Relaxed structures from a DFT study of interstitial O in a stack of amorphous Al2O3 between Mo(110) electrodes with 6.2 more O per nm²

They can include metastable forms and reference structures, such as a clean host or a free molecule. Learned potentials proposed many of the starting structures, and made any amorphous part.

A periodic cell (Al66Mo80O114), relaxed in r2SCAN:
260
Lattice="10.3305 0 0 -0.961 10.8722 0 -0.2995 -0.2662 28.168" pbc="T T T"
Mo 1.627 2.425 0.013
Mo 9.39 2.948 0.028
Mo 6.522 3.808 0.03
Mo 8.809 5.803 0.032
Mo 0.981 7.78 -0.002
Mo 6.9 1.097 0.122
Mo 4.272 1.653 0.098
Mo 1.069 5.248 0.106
Mo 3.432 9.902 0.067
Mo 0.835 10.586 0.104
Mo 3.587 7.219 0.18
Mo -0.444 9.54 2.139
Mo 7.279 10.143 2.14
Mo 2.949 0.688 2.224
Mo 7.958 1.99 2.228
Mo 2.696 3.405 2.171
Mo 7.709 4.758 2.199
Mo 2.446 6.112 2.219
Mo -0.208 6.853 2.231
Mo 7.468 7.497 2.18
Mo 4.854 8.142 2.2
Mo 0.301 1.367 2.258
Mo 5.33 2.695 2.26
Mo 0.019 4.048 2.255
Mo 5.082 5.42 2.252
Mo 2.166 8.848 2.28
Mo 4.634 10.8 2.258
Mo 9.415 0.34 4.443
Mo 3.906 4.413 4.447
Mo 1.253 5.116 4.448
Mo 6.301 6.459 4.42
Mo 1.011 7.83 4.416
Mo 8.68 8.514 4.437
Mo 6.819 1.012 4.479
Mo 4.149 1.687 4.468
Mo 1.496 2.378 4.463
Mo 9.182 3.077 4.468
Mo 6.552 3.711 4.472
Mo 8.928 5.781 4.467
Mo 3.662 7.147 4.462
Mo 6.059 9.189 4.475
Mo 3.442 9.852 4.464
Mo 0.767 10.533 4.461
Mo 2.691 3.371 6.647
Mo 5.079 5.399 6.639
Mo 2.458 6.07 6.649
Mo 7.496 7.494 6.636
Mo -0.419 9.547 6.643
Mo 2.979 0.654 6.711
Mo 0.289 1.345 6.715
Mo 7.987 1.995 6.742
Mo 5.378 2.674 6.682
Mo 0.027 4.052 6.71
Mo 7.721 4.753 6.686
Mo -0.202 6.782 6.677
Mo 4.884 8.1 6.729
Mo 2.251 8.806 6.692
Mo 7.266 10.172 6.784
Mo 4.672 10.803 6.799
Mo 1.087 7.829 8.748
Mo 4.144 1.606 8.828
Mo 3.958 4.266 8.848
Mo 1.329 5.053 8.847
Mo 8.863 5.939 8.786
Mo 6.192 6.22 8.814
Mo 1.543 2.316 8.898
Mo 9.208 3.167 8.893
Mo 6.621 3.608 8.911
Mo 8.98 8.571 8.875
Mo 0.893 10.413 8.944
Mo 9.507 0.425 9.014
Mo 3.632 7.089 9.044
Mo 6.208 8.9 8.969
Mo 3.526 9.675 8.958
Mo 6.826 1.044 9.152
O -0.314 4.925 10.119
O 7.468 7.448 10.055
O 4.99 0.358 10.23
O 2.609 1.112 10.199
O 2.32 3.814 10.238
O 1.755 6.592 10.223
O -0.041 2.103 10.32
O 4.577 5.704 10.258
O -0.715 10.041 10.305
O 6.872 10.457 10.279
O 4.526 8.493 10.477
O 6.526 4.287 10.949
Al 0.217 6.541 11.352
Al 3.695 0.394 11.6
O 7.148 1.577 11.586
Al 2.711 3.281 11.845
Al 7.563 7.294 11.835
Al 5.26 5.194 11.853
Al 8.047 0.121 12.002
O 0.422 8.205 12.023
Al -0.117 2.209 12.111
Al 7.285 3.197 12.091
O 8.895 6.226 12.113
O 3.975 2.09 12.161
Al -0.484 9.841 12.201
O 5.882 6.834 12.303
O 7.961 8.954 12.301
O 1.272 10.481 12.322
O 9.749 0.55 12.399
Al 4.572 8.194 12.389
O 8.983 3.431 12.535
O 3.639 4.641 12.626
O 3.691 9.959 12.6
O 0.864 5.524 12.688
O 3.033 7.345 12.669
Al 1.933 8.846 12.786
O 1.386 2.774 12.906
O 6.027 3.882 13.318
Al 9.546 4.957 13.367
Al 2.454 5.826 13.384
Al 4.668 2.675 13.677
O 6.527 10.547 13.662
Al 7.798 9.36 14.049
Al 4.735 10.463 14.103
O 4.981 8.592 14.164
O -0.799 9.618 14.197
O 5.584 1.377 14.319
O 8.117 5.4 14.4
O 1.733 8.62 14.508
Al 1.711 3.254 14.763
O 0.046 4.122 14.807
O 3.356 2.519 14.872
Al 6.741 4.372 14.928
O 2.229 5.126 15.011
O 7.382 7.983 15.029
O 7.962 3.09 15.428
O -0.214 6.974 15.41
Al 0.151 8.75 15.408
Al 8.373 6.637 15.583
Al 5.598 7.745 15.642
O 3.651 10.502 15.585
O 5.874 5.885 15.66
Al 2.814 9.023 15.843
Al 4.654 1.494 15.971
O 5.536 3.414 16.094
Al 0.778 5.614 16.1
O 0.938 2.349 16.216
Al 9.58 3.204 16.248
O 3.881 7.729 16.355
O 1.337 9.315 16.759
Al 7.085 2.659 16.913
O 6.305 9.128 17.003
O 9.172 9.161 16.97
O 6.144 1.149 17.086
O -0.457 4.744 17.159
Al 5.553 4.981 17.235
O 8.079 6.684 17.313
O 1.69 6.434 17.433
O 3.46 1.4 17.468
O 8.743 2.153 17.581
Al 1.724 1.735 17.656
Al 7.76 8.38 17.678
O 7.101 4.259 17.806
Al 3.544 6.717 17.77
O 3.835 4.837 17.904
Al 5.677 10.52 17.893
Al 0.178 9.599 17.979
O 5.401 6.652 18.122
Al 8.66 5.275 18.486
O 1.139 0.347 18.606
O 4.175 9.931 18.587
Al 4.151 0.511 18.84
O 1.66 2.998 18.925
Al 1.107 6.855 19.066
Al 2.945 4.181 19.242
O 7.545 0.338 19.291
Al 8.461 1.958 19.313
O 2.935 7.598 19.272
O 0.303 8.61 19.42
O -0.547 6.414 19.488
O 7.55 8.228 19.48
Al 6.251 6.881 19.629
O 9.245 3.812 19.704
O 7.441 5.674 19.91
O 2.171 10.365 19.891
O 5.096 1.365 19.977
O 2.021 5.498 20.029
Al 3.377 9.113 20.144
Al 0.42 3.061 20.184
O 9.945 1.44 20.317
O 7.145 2.752 20.28
Al 1.483 -0.181 20.433
Al 9.151 7.917 20.382
O 3.786 3.525 20.646
Al 6.466 0.4 20.788
O 4.903 6.649 20.756
Al 7.729 4.31 20.93
Al 5.442 2.812 21.033
Al 3.132 6.557 20.97
O 4.74 9.651 21.159
O -0.881 9.799 21.272
O 2.58 8.103 21.68
Al 9.489 0.483 21.827
O 1.948 0.771 21.813
O 1.089 3.534 21.791
O 6.094 4.392 21.864
O 6.906 10.569 21.929
O 6.024 1.535 22.207
Al 2.875 3.792 22.201
O 9.049 7.531 22.181
O 8.857 4.706 22.284
O 3.423 5.484 22.416
Al 5.298 5.915 22.419
O 8.906 2.105 22.457
Al 5.856 9.198 22.46
O 6.248 7.49 22.676
Al -0.375 3.458 22.823
Al -1.016 9.144 23.131
Al 2.962 0.867 23.195
Al 7.365 1.929 23.228
O 3.638 2.561 23.211
Al 8.905 6.136 23.282
Al 2.188 8.533 23.34
O -0.151 0.111 23.48
O 2.817 10.167 23.664
O 0.489 8.559 23.873
O 5.332 9.222 24.172
O 7.094 3.3 24.307
O 0.016 5.778 24.286
O 5.136 5.894 24.318
O 7.906 8.977 24.333
O 0.129 3.014 24.41
O 7.592 6.132 24.439
O 7.364 0.842 24.612
O 2.495 7.292 24.6
Al 6.584 7.682 24.551
Al 0.457 1.248 24.739
O 2.187 1.294 24.753
O 2.548 4.311 24.864
Al 6.441 4.794 25.049
Al 3.479 5.85 25.031
Al 4.109 10.262 24.952
Al 3.521 2.654 25.151
Al 0.677 7.255 25.206
Al 7.508 10.496 25.241
O 4.828 1.127 25.306
Al 0.808 4.443 25.353
Al 6.285 2.143 25.486
O 5.102 3.564 25.711
O 9.884 0.424 25.995
O 1.178 5.964 26.46
O 6.572 7.727 26.45
O -0.377 8.075 26.465
O 4.118 9.438 26.503
O 7.015 4.976 26.809
O 4.051 5.876 26.75
O 7.286 2.298 26.948
O 0.344 3.469 26.854
O 6.75 10.397 26.911
O 2.966 2.623 26.954
Mo 8.369 7.912 27.884
Mo 5.866 6.351 27.963
Mo 5.669 8.915 27.978
Mo 9.37 0.248 28.076
Mo 3.827 4.221 28.138

A periodic cell (Al66Mo80O114), relaxed in HSE06:
260
Lattice="10.3305 0 0 -0.961 10.8722 0 -0.2995 -0.2662 28.168" pbc="T T T"
Mo 1.628 2.416 0.043
Mo 6.527 3.782 0.038
Mo 0.981 7.756 0.034
Mo 6.911 1.112 0.15
Mo 4.272 1.643 0.115
Mo 9.417 2.923 0.06
Mo 1.054 5.247 0.133
Mo 8.823 5.809 0.056
Mo 3.456 9.87 0.106
Mo 0.831 10.576 0.148
Mo 3.614 7.205 0.213
Mo 2.956 0.668 2.224
Mo 7.951 1.974 2.24
Mo 2.7 3.375 2.175
Mo 7.711 4.756 2.21
Mo 5.078 5.388 2.248
Mo 2.45 6.085 2.224
Mo 7.472 7.487 2.201
Mo 4.852 8.124 2.217
Mo -0.433 9.533 2.156
Mo 7.276 10.128 2.162
Mo 0.301 1.351 2.273
Mo 5.329 2.691 2.254
Mo 0.016 4.028 2.261
Mo -0.202 6.842 2.253
Mo 2.163 8.823 2.297
Mo 4.628 10.781 2.267
Mo 9.42 0.327 4.439
Mo 3.918 4.399 4.436
Mo 1.264 5.101 4.449
Mo 6.302 6.448 4.421
Mo 1.014 7.812 4.406
Mo 8.678 8.496 4.442
Mo 6.825 1.002 4.479
Mo 4.15 1.668 4.467
Mo 1.499 2.361 4.459
Mo 9.189 3.063 4.467
Mo 6.551 3.698 4.469
Mo 8.934 5.758 4.467
Mo 3.67 7.127 4.46
Mo 6.062 9.176 4.474
Mo 3.447 9.837 4.461
Mo 0.765 10.512 4.46
Mo 2.691 3.356 6.632
Mo 5.085 5.383 6.628
Mo 2.457 6.045 6.629
Mo 7.498 7.469 6.615
Mo -0.418 9.525 6.631
Mo 2.983 0.638 6.696
Mo 0.291 1.325 6.707
Mo 7.981 1.973 6.717
Mo 5.38 2.661 6.672
Mo 0.026 4.025 6.697
Mo 7.724 4.735 6.666
Mo -0.204 6.761 6.668
Mo 4.885 8.088 6.709
Mo 2.248 8.784 6.686
Mo 7.262 10.148 6.762
Mo 4.666 10.78 6.781
Mo 1.081 7.802 8.715
Mo 4.13 1.592 8.796
Mo 3.927 4.26 8.824
Mo 1.316 5.036 8.822
Mo 8.874 5.915 8.753
Mo 6.185 6.22 8.788
Mo 8.981 8.553 8.844
Mo 1.563 2.307 8.87
Mo 9.208 3.146 8.862
Mo 6.615 3.603 8.858
Mo 6.207 8.895 8.935
Mo 3.521 9.667 8.919
Mo 0.876 10.402 8.915
Mo 9.502 0.396 8.983
Mo 3.63 7.089 9.005
Mo 6.822 1.034 9.108
O -0.349 4.817 10.033
O 7.458 7.444 10.007
O 4.983 0.345 10.18
O 2.612 1.097 10.155
O 2.308 3.8 10.204
O 4.575 5.7 10.2
O 1.731 6.575 10.191
O 6.868 10.459 10.23
O -0.04 2.069 10.266
O -0.722 10.027 10.268
O 4.503 8.484 10.426
O 6.508 4.285 10.91
Al 0.218 6.584 11.338
O 7.145 1.582 11.533
Al 3.69 0.387 11.557
Al 2.707 3.274 11.815
Al 5.247 5.196 11.802
Al 7.56 7.285 11.785
Al 8.041 0.13 11.954
Al 7.277 3.2 12.044
O 0.421 8.22 12.028
O 3.965 2.08 12.136
Al -0.122 2.206 12.062
O 8.895 6.214 12.054
Al -0.488 9.843 12.17
O 5.872 6.835 12.253
O 7.968 8.934 12.269
O 1.269 10.486 12.291
O 9.742 0.547 12.361
Al 4.558 8.191 12.356
O 8.975 3.423 12.501
O 3.63 4.646 12.582
O 3.682 9.952 12.572
O 0.849 5.53 12.654
O 3.018 7.351 12.656
Al 1.932 8.864 12.781
O 1.375 2.779 12.872
O 6.028 3.873 13.295
Al 9.541 4.949 13.333
Al 2.441 5.824 13.348
Al 4.668 2.666 13.648
O 6.513 10.533 13.602
Al 7.789 9.354 14.006
O 4.975 8.587 14.139
Al 4.728 10.456 14.077
O -0.814 9.626 14.183
O 5.579 1.371 14.303
O 8.118 5.414 14.368
O 1.727 8.646 14.502
Al 1.708 3.265 14.746
O 3.359 2.537 14.846
O 0.041 4.121 14.786
Al 6.744 4.377 14.907
O 2.215 5.142 14.982
O 7.379 7.997 15.017
O 7.969 3.116 15.434
O -0.218 6.99 15.405
Al 0.14 8.766 15.397
Al 8.367 6.644 15.567
Al 5.6 7.757 15.626
O 3.658 10.503 15.571
O 5.89 5.896 15.655
Al 2.811 9.032 15.837
Al 4.667 1.497 15.959
O 5.546 3.426 16.086
Al 0.782 5.638 16.091
O 0.953 2.379 16.225
Al 9.588 3.226 16.247
O 3.887 7.743 16.354
O 1.33 9.322 16.753
Al 7.09 2.681 16.913
O 6.315 9.143 17.003
O 9.175 9.169 16.979
O 6.156 1.161 17.078
O -0.448 4.768 17.147
Al 5.566 4.997 17.229
O 8.079 6.691 17.299
O 1.703 6.449 17.433
O 3.473 1.406 17.462
O 8.747 2.18 17.587
Al 1.738 1.752 17.665
Al 7.761 8.382 17.674
O 7.103 4.275 17.812
Al 3.557 6.73 17.772
O 3.847 4.853 17.913
Al 5.694 10.537 17.894
Al 0.178 9.624 17.976
O 5.407 6.661 18.127
Al 8.672 5.298 18.483
O 1.151 0.365 18.616
O 4.202 9.945 18.6
Al 4.173 0.525 18.838
O 1.673 3.013 18.938
Al 1.133 6.873 19.07
O 7.552 0.356 19.297
Al 8.462 1.973 19.317
Al 2.956 4.197 19.251
O 2.943 7.614 19.28
O -0.531 6.471 19.469
O 7.55 8.235 19.478
O 0.308 8.682 19.46
Al 6.26 6.884 19.632
O 9.267 3.849 19.712
O 7.469 5.696 19.916
O 2.203 10.378 19.887
O 5.12 1.385 19.969
O 2.037 5.518 20.036
Al 0.425 3.062 20.191
Al 3.401 9.128 20.15
O 9.92 1.466 20.34
O 7.166 2.777 20.283
Al 9.143 7.943 20.398
Al 0.545 10.612 20.441
O 3.798 3.53 20.652
Al 6.474 0.411 20.797
O 4.922 6.665 20.776
Al 7.753 4.329 20.936
Al 5.467 2.83 21.023
Al 3.148 6.57 20.985
O 4.745 9.666 21.183
O -0.907 9.796 21.296
O 2.588 8.11 21.7
Al 9.483 0.497 21.846
O 1.957 0.705 21.825
O 1.095 3.524 21.802
O 6.111 4.408 21.858
O 6.898 10.582 21.95
O 6.026 1.557 22.204
Al 2.885 3.789 22.201
O 9.035 7.533 22.204
O 8.867 4.713 22.311
O 3.426 5.481 22.417
Al 5.298 5.91 22.448
O 8.888 2.115 22.504
Al 5.846 9.22 22.5
O 6.205 7.505 22.745
Al -0.368 3.456 22.839
Al 2.941 0.86 23.22
O 3.606 2.563 23.244
Al -1.019 9.155 23.151
Al 7.335 1.952 23.261
Al 8.902 6.142 23.316
Al 2.182 8.53 23.364
O -0.147 0.122 23.49
O 2.809 10.164 23.705
O 0.482 8.552 23.897
O 5.349 9.271 24.219
O 6.996 3.309 24.346
O 0 5.784 24.339
O 5.11 5.824 24.338
O 0.128 3.026 24.432
O 7.909 8.998 24.36
O 7.577 6.141 24.468
O 7.344 0.866 24.649
O 2.488 7.287 24.621
Al 6.605 7.711 24.59
Al 0.435 1.251 24.762
O 2.165 1.287 24.777
O 2.549 4.307 24.924
Al 4.102 10.29 24.983
Al 6.43 4.815 25.117
Al 3.468 5.848 25.068
Al 3.488 2.636 25.193
Al 0.674 7.259 25.248
O 4.804 1.162 25.312
Al 7.473 10.504 25.276
Al 0.803 4.444 25.395
Al 6.272 2.145 25.55
O 5.096 3.571 25.91
O 9.857 0.429 26.011
O 1.185 5.967 26.503
O 6.576 7.732 26.486
O -0.369 8.078 26.516
O 4.132 9.506 26.546
O 4.07 5.902 26.776
O 0.339 3.459 26.893
O 7.046 4.984 26.863
O 7.32 2.296 26.978
O 2.942 2.601 26.993
O 6.757 10.398 26.962
Mo 8.393 7.893 27.925
Mo 5.878 6.368 27.995
Mo 5.674 8.914 28.009
Mo 9.376 0.262 28.092
Mo 3.875 4.222 28.089
